Relaxed point defects in Sb4Se3S3 (Pmc21)

Each is one defect in a periodic cell, named by the atoms that it adds and removes. Nearby atoms may have rearranged, and its site needn't be the most stable one. Unless it was free, the lattice is the bulk crystal's, which may come from another functional.

One interstitial La atom (LaS18Sb24Se18, charge +3), loosely relaxed in r2SCAN+rVV10:
61
Lattice="0 11.4071 0 0 0 11.6107 11.7391 0 0" pbc="T T T"
Se 3.93 7.01 0.163
Se 7.809 7.036 0.176
Se 0.019 7.137 0.202
S 5.912 2.263 0.964
S 1.948 2.12 1.074
S 9.858 2.095 1.084
La 11.735 4.276 1.199
Sb 9.767 8.947 1.376
Sb 2.005 8.95 1.374
Sb 5.893 9.065 1.386
Se 0.013 10.738 2.139
Se 3.929 10.847 2.117
Se 7.832 10.84 2.114
S 2.089 5.084 3.014
S 5.868 5.054 3.024
S 9.66 5.073 3.024
Sb 3.962 3.341 3.644
Sb 7.761 3.328 3.653
S 0.018 7.827 3.911
S 3.955 7.864 4.003
S 7.815 7.858 3.997
Sb 11.726 2.946 4.129
Se 5.863 1.347 4.711
Se 1.973 1.33 4.831
Se 9.745 1.337 4.827
Sb 1.966 6.605 5.032
Sb 9.792 6.599 5.034
Sb 5.882 6.539 5.102
Sb 3.904 10.291 5.701
Sb 7.783 10.3 5.714
Sb 11.713 10.361 5.738
Se 3.894 4.291 6.062
Se 7.824 4.294 6.067
Se 11.728 4.314 6.249
S 1.911 9.106 6.8
S 5.833 9.101 6.833
S 9.753 9.097 6.804
Sb 5.844 2.353 7.101
Sb 1.985 2.307 7.287
Sb 9.719 2.317 7.287
Se 3.92 0.479 7.888
Se 7.791 0.49 7.893
Se 11.723 0.496 7.936
S 1.98 6.44 8.628
S 9.757 6.444 8.635
S 5.879 6.366 8.751
Sb 3.97 8.125 9.408
Sb 7.781 8.129 9.411
Sb 11.738 8.225 9.424
S 3.959 3.514 9.68
S 7.77 3.514 9.67
S 11.702 3.592 9.844
Sb 2.154 4.957 10.535
Sb 9.563 4.955 10.544
Se 1.984 10.004 10.568
Se 9.782 10.003 10.57
Se 5.874 10.065 10.574
Sb 5.859 4.852 10.803
Sb 0.036 0.768 11.528
Sb 3.973 0.978 11.533
Sb 7.826 0.988 11.525

One interstitial La atom (LaS18Sb24Se18, charge +1), loosely relaxed in r2SCAN+rVV10:
61
Lattice="0 11.4071 0 0 0 11.6107 11.7391 0 0" pbc="T T T"
Se 3.886 7.035 0.229
Se 11.734 7.035 0.242
Se 7.81 6.962 0.349
S 1.997 2.229 1.028
S 9.793 2.241 1.004
S 5.921 2.257 1.006
Sb 1.911 8.786 0.975
Sb 5.895 9.008 1.387
Sb 9.771 8.982 1.366
Se 7.822 10.826 2.143
Se 4.032 10.887 2.068
Se 11.647 10.856 2.07
S 5.875 5.173 2.942
S 1.857 5.093 2.98
S 9.849 5.184 3.011
Sb 3.972 3.426 3.559
Sb 11.68 3.36 3.602
Sb 7.86 3.455 3.595
S 11.738 7.91 3.849
S 3.848 7.782 3.916
S 7.832 7.911 4.007
La 2.003 9.949 4.069
Se 1.983 1.508 4.69
Se 9.684 1.492 4.729
Se 5.885 1.765 4.666
Sb 1.879 6.466 5.05
Sb 5.896 6.563 5.042
Sb 9.772 6.654 5.074
Sb 7.57 10.352 5.775
Sb 4.7 10.542 5.771
Se 3.842 4.452 5.99
Se 7.854 4.564 5.989
Se 11.725 4.318 6.05
Sb 11.373 10.371 6.123
S 1.655 9.183 6.837
Sb 1.948 2.474 7.087
Sb 9.689 2.459 7.13
S 5.99 8.851 7.081
S 9.681 9.001 7.111
Sb 5.867 2.594 7.16
Se 4.052 0.649 7.815
Se 7.709 0.661 7.872
Se 11.645 0.716 8.015
S 9.774 6.247 8.828
S 1.935 6.265 8.759
S 5.838 6.242 8.867
Sb 11.644 8.006 9.325
Sb 3.915 7.974 9.376
Sb 7.78 8.021 9.57
S 3.885 3.468 9.782
S 7.797 3.522 9.803
S 11.708 3.478 9.792
Se 1.95 10.039 10.371
Se 5.866 9.939 10.556
Se 9.759 9.963 10.553
Sb 1.919 4.787 10.813
Sb 5.854 4.732 10.904
Sb 9.752 4.757 10.87
Sb 7.85 0.95 11.546
Sb 0.026 1.032 11.518
Sb 3.937 1.062 11.5

One interstitial La atom (LaS18Sb24Se18, charge +2, atomic moments summing to 0.5 μB), relaxed in r2SCAN+rVV10:
61
Lattice="0 11.4071 0 0 0 11.6107 11.7391 0 0" pbc="T T T"
Se 3.885 7.044 0.209
Se 11.722 7.041 0.229
Se 7.805 6.982 0.321
Sb 1.917 8.776 0.941
S 1.983 2.245 1.037
S 5.913 2.285 0.99
S 9.779 2.267 0.984
Sb 5.887 9.015 1.375
Sb 9.743 9.005 1.355
Se 7.81 10.838 2.131
Se 4.032 10.895 2.075
Se 11.614 10.871 2.071
S 1.917 5.025 2.997
S 5.884 5.139 2.979
S 9.816 5.119 3.007
Sb 11.706 3.316 3.621
Sb 3.98 3.371 3.599
Sb 7.859 3.407 3.612
S 0.025 7.811 3.822
S 3.86 7.775 3.924
S 7.851 7.902 4.013
La 1.966 9.915 3.994
Se 1.988 1.474 4.745
Se 5.906 1.596 4.746
Se 9.713 1.46 4.769
Sb 5.904 6.56 5.049
Sb 9.779 6.601 5.044
Sb 1.915 6.447 5.051
Sb 7.734 10.354 5.781
Sb 4.47 10.632 5.882
Se 11.731 4.322 6.044
Se 3.885 4.401 6.019
Se 7.837 4.5 6.006
Sb 11.426 10.471 6.105
S 1.649 9.166 6.802
S 5.979 9.017 6.999
S 9.608 9.108 6.996
Sb 1.947 2.511 7.133
Sb 9.705 2.477 7.161
Sb 5.896 2.555 7.189
Se 7.769 0.645 7.897
Se 3.987 0.676 7.949
Se 11.663 0.715 8.05
S 1.928 6.275 8.761
S 5.834 6.277 8.824
S 9.775 6.276 8.791
Sb 11.687 7.985 9.349
Sb 3.918 7.987 9.357
Sb 7.791 8.056 9.554
S 3.87 3.491 9.771
S 7.783 3.535 9.762
S 11.709 3.487 9.776
Se 1.94 10.034 10.353
Se 5.856 9.953 10.548
Se 9.753 9.982 10.545
Sb 1.916 4.78 10.824
Sb 9.734 4.771 10.825
Sb 5.852 4.754 10.864
Sb 7.842 0.957 11.535
Sb 0.014 1.053 11.524
Sb 3.933 1.079 11.521
